Relaxed crystal structures

W5N6 (P63/mcm), relaxed in r2SCAN:
{"group": "P6_3/mcm", "cell": {"a": 4.89, "c": 11.204}, "sites": [["W", "6g", 0.3267, 0, 0.25], ["W", "4d", "1/3", "2/3", 0], ["N", "12k", 0.6608, 0, 0.1329]]}

Ta5N6 (P63/mcm), relaxed in r2SCAN:
{"group": "P6_3/mcm", "cell": {"a": 5.131, "c": 11.032}, "sites": [["Ta", "2a", 0, 0, 0.25], ["Ta", "4c", "1/3", "2/3", 0.25], ["Ta", "4d", "1/3", "2/3", 0], ["N", "12k", 0.3518, 0, 0.1235]]}

Ac4N7 (P-1), relaxed in r2SCAN:
{"group": "P-1", "cell": {"a": 4.156, "b": 6.829, "c": 6.831, "alpha": 76.27, "beta": 89.42, "gamma": 87}, "sites": [["Ac", "2i", 0.0532, 0.7516, 0.7607], ["Ac", "2i", 0.4778, 0.2329, 0.7542], ["N", "1a", 0, 0, 0], ["N", "2i", 0.1044, 0.5537, 0.4469], ["N", "2i", 0.3814, 0.055, 0.4457], ["N", "2i", 0.385, 0.4486, 0.0501]]}
